Relaxed structures from a DFT study of an adlayer of atomic H on Co(0001)

They can include metastable forms and reference structures, such as a clean host or a free molecule. Learned potentials proposed many of the starting structures, and made any amorphous part.

A slab (Co64H, net moment 103.9 μB), relaxed in rev-vdW-DF2 with the first 32 atoms held:
65
Lattice="9.913 0 0 -4.9565 8.5849 0 0 0 20" pbc="T T F"
Co 0 1.431 6
Co 2.478 1.431 6
Co 4.957 1.431 6
Co 7.435 1.431 6
Co -1.239 3.577 6
Co 1.239 3.577 6
Co 3.717 3.577 6
Co 6.196 3.577 6
Co -2.478 5.723 6
Co 0 5.723 6
Co 2.478 5.723 6
Co 4.957 5.723 6
Co -3.717 7.87 6
Co -1.239 7.87 6
Co 1.239 7.87 6
Co 3.717 7.87 6
Co 1.239 0.715 8.001
Co 3.717 0.715 8.001
Co 6.196 0.715 8.001
Co 8.674 0.715 8.001
Co 0 2.862 8.001
Co 2.478 2.862 8.001
Co 4.957 2.862 8.001
Co 7.435 2.862 8.001
Co -1.239 5.008 8.001
Co 1.239 5.008 8.001
Co 3.717 5.008 8.001
Co 6.196 5.008 8.001
Co -2.478 7.154 8.001
Co 0 7.154 8.001
Co 2.478 7.154 8.001
Co 4.957 7.154 8.001
Co 2.482 1.424 10.049
Co 4.962 1.426 10.045
Co 7.441 1.425 10.05
Co -1.233 3.571 10.043
Co 1.245 3.572 10.043
Co 3.722 3.572 10.045
Co 6.201 3.571 10.045
Co -2.472 5.717 10.043
Co 0.006 5.718 10.046
Co 2.484 5.718 10.043
Co 4.962 5.72 10.049
Co -1.233 7.864 10.043
Co 1.245 7.864 10.043
Co 0.006 1.425 10.051
Co -3.712 7.864 10.052
Co 3.724 7.864 10.051
Co 1.251 0.718 12.014
Co 3.721 0.71 11.986
Co 6.2 0.711 11.986
Co 8.669 0.716 12.014
Co 0.005 2.868 11.985
Co 2.481 2.858 11.987
Co 4.96 2.858 11.99
Co 7.439 2.858 11.986
Co -1.235 5.004 11.985
Co 1.244 5.003 11.985
Co 3.721 5.005 11.987
Co 6.201 5.005 11.986
Co -2.465 7.145 11.985
Co 2.474 7.145 11.985
Co 4.959 7.14 12.015
Co 0.004 7.151 11.985
H -4.95 8.579 12.99

A slab (Co64H4, net moment 103 μB), relaxed in rev-vdW-DF2 with the first 32 atoms held:
68
Lattice="9.913 0 0 -4.9565 8.5849 0 0 0 20" pbc="T T F"
Co 0 1.431 6
Co 2.478 1.431 6
Co 4.957 1.431 6
Co 7.435 1.431 6
Co -1.239 3.577 6
Co 1.239 3.577 6
Co 3.717 3.577 6
Co 6.196 3.577 6
Co -2.478 5.723 6
Co 0 5.723 6
Co 2.478 5.723 6
Co 4.957 5.723 6
Co -3.717 7.87 6
Co -1.239 7.87 6
Co 1.239 7.87 6
Co 3.717 7.87 6
Co 1.239 0.715 8.001
Co 3.717 0.715 8.001
Co 6.196 0.715 8.001
Co 8.674 0.715 8.001
Co 0 2.862 8.001
Co 2.478 2.862 8.001
Co 4.957 2.862 8.001
Co 7.435 2.862 8.001
Co -1.239 5.008 8.001
Co 1.239 5.008 8.001
Co 3.717 5.008 8.001
Co 6.196 5.008 8.001
Co -2.478 7.154 8.001
Co 0 7.154 8.001
Co 2.478 7.154 8.001
Co 4.957 7.154 8.001
Co 0.006 1.426 10.04
Co 2.482 1.429 10.045
Co 4.962 1.426 10.04
Co 7.439 1.429 10.045
Co -1.235 3.574 10.042
Co 1.245 3.573 10.04
Co 3.722 3.574 10.041
Co 6.201 3.573 10.04
Co -2.473 5.718 10.04
Co 0.004 5.721 10.045
Co 2.484 5.718 10.041
Co 4.961 5.721 10.045
Co -3.713 7.866 10.042
Co -1.234 7.866 10.04
Co 1.244 7.866 10.041
Co 3.723 7.866 10.04
Co 1.251 0.72 12
Co 3.711 0.718 11.997
Co 6.208 0.72 12
Co 8.667 0.718 11.997
Co 2.479 2.849 12
Co 7.435 2.849 12
Co 0.002 2.859 11.971
Co 4.959 2.859 11.971
Co -1.227 5.013 12
Co 1.232 5.011 11.998
Co 3.729 5.012 12
Co 6.189 5.01 11.997
Co 0.001 7.142 12
Co 4.957 7.142 12.001
Co -2.476 7.152 11.971
Co 2.481 7.152 11.971
H -2.476 4.29 12.961
H 2.483 4.289 12.964
H -4.953 8.583 12.965
H 0.003 8.581 12.964

A slab (Co64H4, net moment 103.4 μB), relaxed in rev-vdW-DF2 with the first 32 atoms held:
68
Lattice="9.913 0 0 -4.9565 8.5849 0 0 0 20" pbc="T T F"
Co 0 1.431 6
Co 2.478 1.431 6
Co 4.957 1.431 6
Co 7.435 1.431 6
Co -1.239 3.577 6
Co 1.239 3.577 6
Co 3.717 3.577 6
Co 6.196 3.577 6
Co -2.478 5.723 6
Co 0 5.723 6
Co 2.478 5.723 6
Co 4.957 5.723 6
Co -3.717 7.87 6
Co -1.239 7.87 6
Co 1.239 7.87 6
Co 3.717 7.87 6
Co 1.239 0.715 8.001
Co 3.717 0.715 8.001
Co 6.196 0.715 8.001
Co 8.674 0.715 8.001
Co 0 2.862 8.001
Co 2.478 2.862 8.001
Co 4.957 2.862 8.001
Co 7.435 2.862 8.001
Co -1.239 5.008 8.001
Co 1.239 5.008 8.001
Co 3.717 5.008 8.001
Co 6.196 5.008 8.001
Co -2.478 7.154 8.001
Co 0 7.154 8.001
Co 2.478 7.154 8.001
Co 4.957 7.154 8.001
Co 0.003 1.431 10.038
Co 2.484 1.431 10.037
Co 4.961 1.428 10.037
Co 7.436 1.427 10.046
Co -1.235 3.574 10.037
Co 1.24 3.574 10.046
Co 3.721 3.577 10.038
Co 6.201 3.577 10.037
Co -2.475 5.723 10.038
Co 0.005 5.723 10.036
Co 2.483 5.721 10.037
Co 4.958 5.72 10.046
Co -3.713 7.867 10.037
Co -1.238 7.866 10.045
Co 1.242 7.869 10.038
Co 3.723 7.87 10.037
Co 1.249 0.721 11.965
Co 3.708 0.721 11.995
Co 6.196 0.715 12.001
Co 8.675 0.703 11.995
Co 2.481 2.848 11.995
Co 0 2.862 12.001
Co 4.966 2.867 11.965
Co 7.426 2.867 11.995
Co -1.229 5.013 11.965
Co 1.23 5.014 11.995
Co 3.717 5.008 12.001
Co 6.197 4.995 11.995
Co 0.002 7.141 11.995
Co -2.478 7.154 12.001
Co 2.488 7.159 11.965
Co 4.948 7.16 11.995
H 8.659 2.134 12.97
H 2.463 4.283 12.97
H 6.181 6.426 12.971
H -0.015 8.572 12.971

A slab (Co64H4, net moment 103.4 μB), relaxed in rev-vdW-DF2 with the first 32 atoms held:
68
Lattice="9.913 0 0 -4.9565 8.5849 0 0 0 20" pbc="T T F"
Co 0 1.431 6
Co 2.478 1.431 6
Co 4.957 1.431 6
Co 7.435 1.431 6
Co -1.239 3.577 6
Co 1.239 3.577 6
Co 3.717 3.577 6
Co 6.196 3.577 6
Co -2.478 5.723 6
Co 0 5.723 6
Co 2.478 5.723 6
Co 4.957 5.723 6
Co -3.717 7.87 6
Co -1.239 7.87 6
Co 1.239 7.87 6
Co 3.717 7.87 6
Co 1.239 0.715 8.001
Co 3.717 0.715 8.001
Co 6.196 0.715 8.001
Co 8.674 0.715 8.001
Co 0 2.862 8.001
Co 2.478 2.862 8.001
Co 4.957 2.862 8.001
Co 7.435 2.862 8.001
Co -1.239 5.008 8.001
Co 1.239 5.008 8.001
Co 3.717 5.008 8.001
Co 6.196 5.008 8.001
Co -2.478 7.154 8.001
Co 0 7.154 8.001
Co 2.478 7.154 8.001
Co 4.957 7.154 8.001
Co -0.002 1.432 10.048
Co 2.482 1.429 10.036
Co 4.962 1.428 10.03
Co 7.441 1.429 10.043
Co -1.235 3.573 10.041
Co 1.239 3.577 10.044
Co 3.721 3.575 10.037
Co 6.2 3.574 10.038
Co -2.473 5.72 10.033
Co 0.006 5.721 10.04
Co 2.477 5.725 10.047
Co 4.96 5.721 10.036
Co -3.714 7.867 10.034
Co -1.235 7.867 10.036
Co 1.244 7.866 10.041
Co 3.717 7.87 10.045
Co 1.257 0.705 11.971
Co 3.72 0.716 11.965
Co 6.182 0.724 11.967
Co 8.675 0.714 12.032
Co 0.003 2.86 12.031
Co 2.481 2.86 11.998
Co 4.957 2.859 11.966
Co 7.433 2.863 11.988
Co -1.252 5.016 11.967
Co 1.241 5.005 12.031
Co 3.735 4.998 11.972
Co 6.198 5.008 11.966
Co -2.477 7.152 11.965
Co -0.002 7.155 11.987
Co 2.481 7.155 12.031
Co 4.96 7.152 11.997
H 8.667 2.149 12.99
H 1.248 3.573 13.008
H 1.23 6.445 12.988
H 3.723 7.865 13.008

A slab (Co64H4, net moment 103.4 μB), relaxed in rev-vdW-DF2 with the first 32 atoms held:
68
Lattice="9.913 0 0 -4.9565 8.5849 0 0 0 20" pbc="T T F"
Co 0 1.431 6
Co 2.478 1.431 6
Co 4.957 1.431 6
Co 7.435 1.431 6
Co -1.239 3.577 6
Co 1.239 3.577 6
Co 3.717 3.577 6
Co 6.196 3.577 6
Co -2.478 5.723 6
Co 0 5.723 6
Co 2.478 5.723 6
Co 4.957 5.723 6
Co -3.717 7.87 6
Co -1.239 7.87 6
Co 1.239 7.87 6
Co 3.717 7.87 6
Co 1.239 0.715 8.001
Co 3.717 0.715 8.001
Co 6.196 0.715 8.001
Co 8.674 0.715 8.001
Co 0 2.862 8.001
Co 2.478 2.862 8.001
Co 4.957 2.862 8.001
Co 7.435 2.862 8.001
Co -1.239 5.008 8.001
Co 1.239 5.008 8.001
Co 3.717 5.008 8.001
Co 6.196 5.008 8.001
Co -2.478 7.154 8.001
Co 0 7.154 8.001
Co 2.478 7.154 8.001
Co 4.957 7.154 8.001
Co 0.001 1.429 10.043
Co 2.482 1.427 10.04
Co 4.961 1.428 10.039
Co 7.443 1.429 10.039
Co -1.234 3.575 10.039
Co 1.243 3.575 10.04
Co 3.722 3.575 10.04
Co 6.198 3.572 10.04
Co -2.473 5.721 10.029
Co 0.004 5.72 10.039
Co 2.481 5.724 10.043
Co 4.962 5.721 10.033
Co -3.712 7.866 10.033
Co -1.234 7.869 10.04
Co 1.245 7.864 10.039
Co 3.718 7.869 10.045
Co 1.249 0.71 11.971
Co 3.722 0.702 12
Co 6.193 0.717 11.966
Co 8.674 0.71 12.035
Co 0.01 2.865 11.992
Co 2.47 2.867 11.998
Co 4.97 2.865 12
Co 7.429 2.86 11.99
Co -1.246 5.012 11.969
Co 1.241 4.997 11.992
Co 3.728 5.002 11.971
Co 6.197 5.009 11.963
Co -2.479 7.152 11.963
Co -0.002 7.16 11.99
Co 2.483 7.157 12.035
Co 4.962 7.151 11.994
H 3.717 2.146 12.964
H -1.231 2.161 12.973
H 1.23 6.424 12.973
H 3.733 7.861 13.017

A slab (Co64H6, net moment 103.3 μB), relaxed in rev-vdW-DF2 with the first 32 atoms held:
70
Lattice="9.913 0 0 -4.9565 8.5849 0 0 0 20" pbc="T T F"
Co 0 1.431 6
Co 2.478 1.431 6
Co 4.957 1.431 6
Co 7.435 1.431 6
Co -1.239 3.577 6
Co 1.239 3.577 6
Co 3.717 3.577 6
Co 6.196 3.577 6
Co -2.478 5.723 6
Co 0 5.723 6
Co 2.478 5.723 6
Co 4.957 5.723 6
Co -3.717 7.87 6
Co -1.239 7.87 6
Co 1.239 7.87 6
Co 3.717 7.87 6
Co 1.239 0.715 8.001
Co 3.717 0.715 8.001
Co 6.196 0.715 8.001
Co 8.674 0.715 8.001
Co 0 2.862 8.001
Co 2.478 2.862 8.001
Co 4.957 2.862 8.001
Co 7.435 2.862 8.001
Co -1.239 5.008 8.001
Co 1.239 5.008 8.001
Co 3.717 5.008 8.001
Co 6.196 5.008 8.001
Co -2.478 7.154 8.001
Co 0 7.154 8.001
Co 2.478 7.154 8.001
Co 4.957 7.154 8.001
Co 0 1.428 10.038
Co 2.483 1.429 10.036
Co 4.957 1.428 10.038
Co 7.439 1.429 10.036
Co -1.235 3.577 10.033
Co 1.242 3.576 10.035
Co 3.722 3.577 10.033
Co 6.199 3.576 10.035
Co -2.475 5.725 10.036
Co 0.006 5.723 10.036
Co 2.481 5.725 10.036
Co 4.962 5.723 10.036
Co -3.714 7.863 10.04
Co -1.236 7.869 10.042
Co 1.243 7.863 10.04
Co 3.72 7.869 10.042
Co 1.24 0.724 11.961
Co 3.717 0.709 12.028
Co 6.197 0.724 11.961
Co 8.673 0.709 12.028
Co 0.011 2.866 11.987
Co 2.471 2.865 11.983
Co 4.968 2.866 11.987
Co 7.428 2.865 11.983
Co -1.237 4.999 11.96
Co 1.242 5.001 11.981
Co 3.72 5 11.96
Co 6.199 5.001 11.981
Co -2.476 7.157 12.021
Co 0.002 7.156 12.021
Co 2.481 7.157 12.021
Co 4.958 7.156 12.021
H -1.238 2.156 12.962
H 3.719 2.156 12.962
H 1.245 6.425 12.975
H 6.202 6.425 12.975
H -1.241 7.861 13.014
H 3.715 7.861 13.014

A slab (Co64H6, net moment 103.5 μB), relaxed in rev-vdW-DF2 with the first 32 atoms held:
70
Lattice="9.913 0 0 -4.9565 8.5849 0 0 0 20" pbc="T T F"
Co 0 1.431 6
Co 2.478 1.431 6
Co 4.957 1.431 6
Co 7.435 1.431 6
Co -1.239 3.577 6
Co 1.239 3.577 6
Co 3.717 3.577 6
Co 6.196 3.577 6
Co -2.478 5.723 6
Co 0 5.723 6
Co 2.478 5.723 6
Co 4.957 5.723 6
Co -3.717 7.87 6
Co -1.239 7.87 6
Co 1.239 7.87 6
Co 3.717 7.87 6
Co 1.239 0.715 8.001
Co 3.717 0.715 8.001
Co 6.196 0.715 8.001
Co 8.674 0.715 8.001
Co 0 2.862 8.001
Co 2.478 2.862 8.001
Co 4.957 2.862 8.001
Co 7.435 2.862 8.001
Co -1.239 5.008 8.001
Co 1.239 5.008 8.001
Co 3.717 5.008 8.001
Co 6.196 5.008 8.001
Co -2.478 7.154 8.001
Co 0 7.154 8.001
Co 2.478 7.154 8.001
Co 4.957 7.154 8.001
Co -0.001 1.431 10.042
Co 2.485 1.43 10.041
Co 4.957 1.427 10.036
Co 7.44 1.427 10.034
Co -1.236 3.576 10.037
Co 1.242 3.575 10.041
Co 3.721 3.573 10.039
Co 6.199 3.572 10.033
Co -2.474 5.723 10.03
Co 0.006 5.723 10.041
Co 2.478 5.723 10.041
Co 4.96 5.721 10.029
Co -3.713 7.866 10.032
Co -1.233 7.87 10.041
Co 1.243 7.862 10.038
Co 3.718 7.87 10.039
Co 1.241 0.708 11.961
Co 3.719 0.713 12.025
Co 6.198 0.721 11.956
Co 8.676 0.713 12.025
Co 0.005 2.862 12.024
Co 2.477 2.86 12.024
Co 4.967 2.86 11.985
Co 7.43 2.86 11.981
Co -1.254 5.008 11.962
Co 1.241 5.007 12.019
Co 3.735 5.006 11.962
Co 6.198 5.01 11.955
Co -2.485 7.153 11.989
Co 0.007 7.153 12.019
Co 2.478 7.152 12.02
Co 4.966 7.152 11.985
H 3.729 2.149 12.982
H -1.243 2.155 12.979
H 1.239 3.587 13.006
H 1.243 6.429 12.994
H -1.245 7.862 12.992
H 3.724 7.857 12.989

A slab (Co64H6, net moment 103 μB), relaxed in rev-vdW-DF2 with the first 32 atoms held:
70
Lattice="9.913 0 0 -4.9565 8.5849 0 0 0 20" pbc="T T F"
Co 0 1.431 6
Co 2.478 1.431 6
Co 4.957 1.431 6
Co 7.435 1.431 6
Co -1.239 3.577 6
Co 1.239 3.577 6
Co 3.717 3.577 6
Co 6.196 3.577 6
Co -2.478 5.723 6
Co 0 5.723 6
Co 2.478 5.723 6
Co 4.957 5.723 6
Co -3.717 7.87 6
Co -1.239 7.87 6
Co 1.239 7.87 6
Co 3.717 7.87 6
Co 1.239 0.715 8.001
Co 3.717 0.715 8.001
Co 6.196 0.715 8.001
Co 8.674 0.715 8.001
Co 0 2.862 8.001
Co 2.478 2.862 8.001
Co 4.957 2.862 8.001
Co 7.435 2.862 8.001
Co -1.239 5.008 8.001
Co 1.239 5.008 8.001
Co 3.717 5.008 8.001
Co 6.196 5.008 8.001
Co -2.478 7.154 8.001
Co 0 7.154 8.001
Co 2.478 7.154 8.001
Co 4.957 7.154 8.001
Co 0.003 1.429 10.046
Co 2.484 1.427 10.037
Co 4.961 1.428 10.029
Co 7.442 1.429 10.034
Co -1.234 3.571 10.034
Co 1.24 3.576 10.036
Co 3.723 3.574 10.037
Co 6.2 3.574 10.039
Co -2.474 5.721 10.029
Co 0.007 5.721 10.034
Co 2.481 5.722 10.046
Co 4.962 5.72 10.037
Co -3.711 7.866 10.037
Co -1.235 7.867 10.039
Co 1.244 7.864 10.034
Co 3.718 7.869 10.036
Co 1.254 0.707 11.992
Co 3.731 0.722 11.985
Co 6.185 0.722 11.954
Co 8.677 0.714 12.02
Co 4.958 2.846 11.985
Co 0.003 2.859 12.02
Co 2.472 2.865 11.987
Co 7.441 2.858 11.981
Co -1.25 5.014 11.954
Co 1.242 5.007 12.019
Co 3.733 4.999 11.992
Co 6.21 5.014 11.985
Co -2.477 7.139 11.985
Co 0.007 7.15 11.981
Co 2.481 7.152 12.02
Co 4.95 7.158 11.987
H -1.239 2.146 12.985
H 1.233 3.581 12.999
H 4.989 4.274 12.962
H 1.239 6.439 12.985
H 3.711 7.873 12.999
H -2.446 8.566 12.962

A slab (Co64H6, net moment 102.7 μB), relaxed in rev-vdW-DF2 with the first 32 atoms held:
70
Lattice="9.913 0 0 -4.9565 8.5849 0 0 0 20" pbc="T T F"
Co 0 1.431 6
Co 2.478 1.431 6
Co 4.957 1.431 6
Co 7.435 1.431 6
Co -1.239 3.577 6
Co 1.239 3.577 6
Co 3.717 3.577 6
Co 6.196 3.577 6
Co -2.478 5.723 6
Co 0 5.723 6
Co 2.478 5.723 6
Co 4.957 5.723 6
Co -3.717 7.87 6
Co -1.239 7.87 6
Co 1.239 7.87 6
Co 3.717 7.87 6
Co 1.239 0.715 8.001
Co 3.717 0.715 8.001
Co 6.196 0.715 8.001
Co 8.674 0.715 8.001
Co 0 2.862 8.001
Co 2.478 2.862 8.001
Co 4.957 2.862 8.001
Co 7.435 2.862 8.001
Co -1.239 5.008 8.001
Co 1.239 5.008 8.001
Co 3.717 5.008 8.001
Co 6.196 5.008 8.001
Co -2.478 7.154 8.001
Co 0 7.154 8.001
Co 2.478 7.154 8.001
Co 4.957 7.154 8.001
Co 0.002 1.43 10.035
Co 2.483 1.429 10.031
Co 4.955 1.432 10.037
Co 7.436 1.43 10.033
Co -1.237 3.576 10.033
Co 1.24 3.575 10.033
Co 3.721 3.576 10.04
Co 6.195 3.578 10.046
Co -2.48 5.724 10.037
Co 0.006 5.723 10.036
Co 2.483 5.721 10.036
Co 4.96 5.721 10.04
Co -3.713 7.866 10.032
Co -1.235 7.867 10.037
Co 1.243 7.864 10.036
Co 3.719 7.869 10.033
Co 1.232 0.72 11.958
Co 3.717 0.702 12.015
Co 6.204 0.719 11.96
Co 8.671 0.705 11.99
Co 0.007 2.869 11.99
Co 2.46 2.855 11.977
Co 4.958 2.851 12.018
Co 7.428 2.865 11.991
Co -1.239 4.999 11.96
Co 1.242 4.996 11.983
Co 3.709 5.013 11.984
Co 6.206 5.012 12.018
Co -2.467 7.161 12.015
Co 0.003 7.153 12.026
Co 2.49 7.157 11.983
Co 4.954 7.173 11.977
H -1.236 2.144 12.955
H 3.708 2.122 12.958
H 5 4.267 12.962
H 1.262 6.426 12.962
H -3.701 6.46 12.958
H -1.237 7.869 13.016

A slab (Co64H8, net moment 102.6 μB), relaxed in rev-vdW-DF2 with the first 32 atoms held:
72
Lattice="9.913 0 0 -4.9565 8.5849 0 0 0 20" pbc="T T F"
Co 0 1.431 6
Co 2.478 1.431 6
Co 4.957 1.431 6
Co 7.435 1.431 6
Co -1.239 3.577 6
Co 1.239 3.577 6
Co 3.717 3.577 6
Co 6.196 3.577 6
Co -2.478 5.723 6
Co 0 5.723 6
Co 2.478 5.723 6
Co 4.957 5.723 6
Co -3.717 7.87 6
Co -1.239 7.87 6
Co 1.239 7.87 6
Co 3.717 7.87 6
Co 1.239 0.715 8.001
Co 3.717 0.715 8.001
Co 6.196 0.715 8.001
Co 8.674 0.715 8.001
Co 0 2.862 8.001
Co 2.478 2.862 8.001
Co 4.957 2.862 8.001
Co 7.435 2.862 8.001
Co -1.239 5.008 8.001
Co 1.239 5.008 8.001
Co 3.717 5.008 8.001
Co 6.196 5.008 8.001
Co -2.478 7.154 8.001
Co 0 7.154 8.001
Co 2.478 7.154 8.001
Co 4.957 7.154 8.001
Co -0.004 1.433 10.033
Co 2.482 1.431 10.028
Co 4.955 1.431 10.03
Co 7.437 1.429 10.027
Co -1.237 3.576 10.027
Co 1.239 3.576 10.032
Co 3.719 3.574 10.038
Co 6.194 3.578 10.036
Co -2.479 5.724 10.03
Co 0.007 5.723 10.031
Co 2.479 5.723 10.035
Co 4.96 5.723 10.038
Co -3.715 7.866 10.028
Co -1.236 7.868 10.028
Co 1.242 7.864 10.031
Co 3.718 7.87 10.032
Co 1.236 0.717 11.945
Co 6.195 0.724 11.945
Co -1.247 5.004 11.945
Co 3.714 0.706 12
Co 8.67 0.717 12.011
Co 4.959 2.849 12.005
Co -0.003 2.864 12.011
Co 2.461 2.852 12.006
Co 7.431 2.864 11.969
Co 1.242 5.007 12.004
Co 3.719 5.007 11.973
Co 6.208 5.012 12.005
Co -2.472 7.161 12
Co 0.005 7.151 12.003
Co 2.48 7.152 12.004
Co 4.956 7.173 12.006
H 5.012 4.26 12.949
H 3.722 2.113 12.96
H 8.664 2.152 12.968
H 1.223 3.587 12.991
H 1.246 6.435 12.977
H -3.687 6.451 12.96
H -1.234 7.867 12.985
H 3.701 7.879 12.991

A slab (Co64H8, net moment 102.3 μB), relaxed in rev-vdW-DF2 with the first 32 atoms held:
72
Lattice="9.913 0 0 -4.9565 8.5849 0 0 0 20" pbc="T T F"
Co 0 1.431 6
Co 2.478 1.431 6
Co 4.957 1.431 6
Co 7.435 1.431 6
Co -1.239 3.577 6
Co 1.239 3.577 6
Co 3.717 3.577 6
Co 6.196 3.577 6
Co -2.478 5.723 6
Co 0 5.723 6
Co 2.478 5.723 6
Co 4.957 5.723 6
Co -3.717 7.87 6
Co -1.239 7.87 6
Co 1.239 7.87 6
Co 3.717 7.87 6
Co 1.239 0.715 8.001
Co 3.717 0.715 8.001
Co 6.196 0.715 8.001
Co 8.674 0.715 8.001
Co 0 2.862 8.001
Co 2.478 2.862 8.001
Co 4.957 2.862 8.001
Co 7.435 2.862 8.001
Co -1.239 5.008 8.001
Co 1.239 5.008 8.001
Co 3.717 5.008 8.001
Co 6.196 5.008 8.001
Co -2.478 7.154 8.001
Co 0 7.154 8.001
Co 2.478 7.154 8.001
Co 4.957 7.154 8.001
Co -0.003 1.433 10.034
Co 2.48 1.43 10.026
Co 4.953 1.433 10.034
Co 7.437 1.43 10.026
Co -1.237 3.577 10.036
Co 1.236 3.578 10.037
Co 3.72 3.577 10.036
Co 6.192 3.578 10.037
Co -2.477 5.724 10.034
Co 0.006 5.724 10.04
Co 2.479 5.724 10.034
Co 4.962 5.724 10.04
Co -3.714 7.864 10.03
Co -1.236 7.869 10.029
Co 1.242 7.864 10.03
Co 3.72 7.869 10.029
Co 1.236 0.726 11.947
Co 6.192 0.726 11.947
Co 3.711 0.707 12.007
Co 8.668 0.707 12.007
Co -0.002 2.853 12.013
Co 2.459 2.855 11.972
Co 4.954 2.853 12.013
Co 7.415 2.855 11.972
Co -1.248 5.003 11.975
Co 1.255 5.01 12.004
Co 3.708 5.003 11.975
Co 6.211 5.01 12.004
Co -2.469 7.161 11.998
Co 0.004 7.171 12.007
Co 2.488 7.161 11.998
Co 4.96 7.171 12.007
H 0.046 4.27 12.947
H 5.002 4.27 12.947
H 3.708 2.12 12.953
H 8.665 2.121 12.953
H -3.682 6.449 12.959
H 1.274 6.449 12.959
H -1.246 7.873 12.996
H 3.71 7.873 12.996

A slab (Co64H8, net moment 102.7 μB), relaxed in rev-vdW-DF2 with the first 32 atoms held:
72
Lattice="9.913 0 0 -4.9565 8.5849 0 0 0 20" pbc="T T F"
Co 0 1.431 6
Co 2.478 1.431 6
Co 4.957 1.431 6
Co 7.435 1.431 6
Co -1.239 3.577 6
Co 1.239 3.577 6
Co 3.717 3.577 6
Co 6.196 3.577 6
Co -2.478 5.723 6
Co 0 5.723 6
Co 2.478 5.723 6
Co 4.957 5.723 6
Co -3.717 7.87 6
Co -1.239 7.87 6
Co 1.239 7.87 6
Co 3.717 7.87 6
Co 1.239 0.715 8.001
Co 3.717 0.715 8.001
Co 6.196 0.715 8.001
Co 8.674 0.715 8.001
Co 0 2.862 8.001
Co 2.478 2.862 8.001
Co 4.957 2.862 8.001
Co 7.435 2.862 8.001
Co -1.239 5.008 8.001
Co 1.239 5.008 8.001
Co 3.717 5.008 8.001
Co 6.196 5.008 8.001
Co -2.478 7.154 8.001
Co 0 7.154 8.001
Co 2.478 7.154 8.001
Co 4.957 7.154 8.001
Co 0.001 1.431 10.036
Co 2.483 1.431 10.043
Co 4.958 1.431 10.03
Co 7.441 1.431 10.032
Co -1.235 3.573 10.04
Co 1.242 3.576 10.035
Co 3.72 3.575 10.028
Co 6.202 3.578 10.034
Co -2.477 5.724 10.04
Co 0.002 5.719 10.032
Co 2.475 5.726 10.034
Co 4.961 5.723 10.031
Co -3.716 7.867 10.04
Co -1.241 7.871 10.038
Co 1.241 7.868 10.03
Co 3.716 7.868 10.031
Co 6.189 0.721 11.949
Co 3.724 5.005 11.949
Co 1.243 0.717 11.979
Co 3.734 0.719 12.013
Co 8.677 0.707 12.004
Co 7.439 2.849 12.005
Co 0.02 2.853 12.01
Co 2.48 2.881 12.016
Co 4.966 2.871 11.972
Co -1.237 5.018 11.976
Co 1.237 5.007 12.012
Co 6.187 5.005 12.006
Co -2.473 7.159 12.012
Co -0.005 7.152 11.97
Co 2.47 7.154 12.016
Co 4.931 7.151 12.005
H 6.167 6.425 12.947
H 8.678 2.114 12.965
H 3.756 2.161 12.956
H 1.237 3.59 13.004
H 7.39 4.27 12.951
H 1.223 6.442 12.972
H 3.697 7.877 12.999
H -2.424 8.566 12.963

A slab (Co64H8, net moment 102.3 μB), relaxed in rev-vdW-DF2 with the first 32 atoms held:
72
Lattice="9.913 0 0 -4.9565 8.5849 0 0 0 20" pbc="T T F"
Co 0 1.431 6
Co 2.478 1.431 6
Co 4.957 1.431 6
Co 7.435 1.431 6
Co -1.239 3.577 6
Co 1.239 3.577 6
Co 3.717 3.577 6
Co 6.196 3.577 6
Co -2.478 5.723 6
Co 0 5.723 6
Co 2.478 5.723 6
Co 4.957 5.723 6
Co -3.717 7.87 6
Co -1.239 7.87 6
Co 1.239 7.87 6
Co 3.717 7.87 6
Co 1.239 0.715 8.001
Co 3.717 0.715 8.001
Co 6.196 0.715 8.001
Co 8.674 0.715 8.001
Co 0 2.862 8.001
Co 2.478 2.862 8.001
Co 4.957 2.862 8.001
Co 7.435 2.862 8.001
Co -1.239 5.008 8.001
Co 1.239 5.008 8.001
Co 3.717 5.008 8.001
Co 6.196 5.008 8.001
Co -2.478 7.154 8.001
Co 0 7.154 8.001
Co 2.478 7.154 8.001
Co 4.957 7.154 8.001
Co 0 1.431 10.038
Co 2.482 1.43 10.037
Co 4.957 1.431 10.029
Co 7.44 1.429 10.028
Co -1.235 3.573 10.028
Co 1.24 3.576 10.034
Co 3.72 3.574 10.037
Co 6.196 3.577 10.033
Co -2.478 5.723 10.029
Co 0.005 5.722 10.028
Co 2.478 5.723 10.038
Co 4.96 5.723 10.037
Co -3.715 7.866 10.037
Co -1.239 7.87 10.033
Co 1.243 7.866 10.028
Co 3.718 7.869 10.034
Co 6.19 0.719 11.946
Co -1.245 5.011 11.946
Co 1.24 0.715 11.975
Co 3.729 0.711 12.003
Co 8.674 0.715 12.012
Co 0 2.862 12.012
Co 2.46 2.872 12.011
Co 4.967 2.853 12.003
Co 7.436 2.861 11.971
Co 1.239 5.008 12.012
Co 3.719 5.007 11.975
Co 6.208 5.003 12.003
Co -2.468 7.146 12.003
Co 0.002 7.153 11.971
Co 2.478 7.154 12.012
Co 4.939 7.164 12.011
H 3.75 2.127 12.948
H -3.685 6.42 12.948
H 8.667 2.15 12.971
H 1.212 3.592 13.004
H 5.011 4.261 12.951
H 1.233 6.442 12.971
H 3.691 7.885 13.004
H -2.424 8.554 12.951
